Relaxed structures: Zn0.1875Cd0.8125Se/Hg0.3125Cd0.1875Mg0.5Se on Zn0.125Cd0.875Se(001)

Each layer is strained to the substrate's lattice, and an alloy is one quasirandom cell.

Bulk Hg0.3125Cd0.1875Mg0.5Se, strained in its (001) plane (3 Cd, 5 Hg, 8 Mg and 16 Se atoms), relaxed in r2SCAN+rVV10:
32
Lattice="8.5659 0 0 0 8.5659 0 0 0 12.0112" pbc="T T T"
Mg 4.279 0.004 0.746
Hg 0.03 0.046 0.812
Mg 0.004 4.279 0.802
Mg 4.274 4.253 0.777
Se 6.415 4.221 2.199
Se 2.145 4.282 2.24
Se 2.242 0.003 2.323
Se 6.348 0.062 2.268
Mg 2.168 2.169 3.718
Mg 6.398 2.166 3.742
Mg 2.163 6.4 3.709
Cd 6.39 6.407 3.714
Se 0.005 2.132 5.103
Se 4.276 2.239 5.189
Se 0.043 6.412 5.157
Se 4.222 6.359 5.239
Hg 0.008 0.004 6.714
Hg 4.252 0.031 6.701
Hg 0.014 4.252 6.727
Mg 4.281 4.285 6.745
Se 6.371 4.273 8.223
Se 2.132 0.048 8.322
Se 6.415 0.003 8.27
Se 2.207 4.21 8.253
Mg 2.16 2.158 9.789
Cd 6.41 2.151 9.812
Hg 2.154 6.39 9.794
Cd 6.415 6.407 9.781
Se 4.223 2.136 11.32
Se 0.057 2.227 11.264
Se 8.549 6.38 11.341
Se 4.308 6.405 11.386

A superlattice of the two layers (24 Cd, 6 Hg, 14 Mg, 48 Se and 4 Zn atoms), relaxed in r2SCAN:
96
Lattice="8.5659 0 0 0 8.5659 0 0 0 35.9628" pbc="T T T"
Cd 0.007 4.277 0.622
Zn 0.011 0.013 0.657
Cd 4.281 0.009 0.72
Cd 4.279 4.272 0.735
Se 2.005 0.007 2.12
Se 6.566 0.003 2.103
Se 2.103 4.277 2.226
Se 6.464 4.284 2.209
Cd 2.054 2.111 3.736
Cd 6.513 2.112 3.716
Cd 2.055 6.455 3.72
Cd 6.512 6.457 3.714
Se 4.288 2.135 5.15
Se 4.285 6.432 5.145
Se 8.56 2.14 5.404
Se 8.564 6.426 5.398
Cd 4.283 4.285 6.691
Zn 8.563 4.285 6.708
Cd 4.283 8.565 6.689
Zn 8.563 8.564 6.698
Se 2.025 0 8.086
Se 6.538 0 8.088
Se 2.02 4.283 8.117
Se 6.543 4.283 8.12
Cd 2.063 2.124 9.662
Cd 6.5 2.123 9.662
Cd 2.062 6.442 9.66
Cd 6.501 6.442 9.66
Se 4.282 2.135 11.108
Se 4.282 6.433 11.103
Se 8.564 2.027 11.324
Se 8.563 6.538 11.32
Cd 4.286 4.287 12.643
Cd 8.562 4.284 12.73
Cd 4.283 8.564 12.676
Zn 8.561 8.564 12.739
Se 2.044 8.559 14.13
Se 6.517 8.563 14.138
Se 2.17 4.29 14.222
Se 6.395 4.286 14.233
Cd 2.14 2.113 15.718
Cd 6.423 2.112 15.739
Cd 2.135 6.453 15.743
Cd 6.428 6.454 15.749
Se 4.273 2.119 17.294
Se 0.008 2.209 17.279
Se 0.001 6.376 17.305
Se 4.28 6.438 17.31
Mg 4.274 0.001 18.734
Mg 4.27 4.274 18.711
Hg 0.022 0.022 18.816
Mg 0.01 4.283 18.788
Se 6.404 4.22 20.158
Se 2.16 4.284 20.204
Se 2.244 0.003 20.307
Se 6.335 0.046 20.258
Mg 2.172 2.17 21.686
Mg 6.399 2.162 21.701
Mg 2.163 6.4 21.679
Cd 6.385 6.389 21.698
Se 0.006 2.136 23.064
Se 0.048 6.414 23.13
Se 4.282 2.238 23.152
Se 4.213 6.356 23.217
Hg 0.015 0.011 24.69
Hg 4.258 0.035 24.675
Hg 0.022 4.253 24.702
Mg 4.276 4.278 24.709
Se 2.215 4.198 26.228
Se 6.365 4.283 26.185
Se 2.14 0.045 26.306
Se 6.418 0.008 26.253
Mg 2.154 2.153 27.772
Cd 6.394 2.169 27.784
Hg 2.171 6.377 27.775
Cd 6.411 6.405 27.763
Se 0.051 2.241 29.227
Se 4.214 2.162 29.308
Se 8.555 6.357 29.311
Se 4.312 6.396 29.389
Mg 4.268 0.019 30.721
Hg 0.03 0.044 30.758
Mg 0.015 4.267 30.798
Mg 4.265 4.255 30.816
Se 6.353 0.071 32.21
Se 6.439 4.213 32.215
Se 2.229 0.008 32.276
Se 2.123 4.276 32.276
Mg 2.135 2.133 33.716
Mg 6.439 2.131 33.726
Mg 2.128 6.434 33.691
Cd 6.435 6.435 33.682
Se 4.285 2.15 35.115
Se 0.006 2.025 35.163
Se 4.23 6.415 35.151
Se 0.047 6.547 35.196
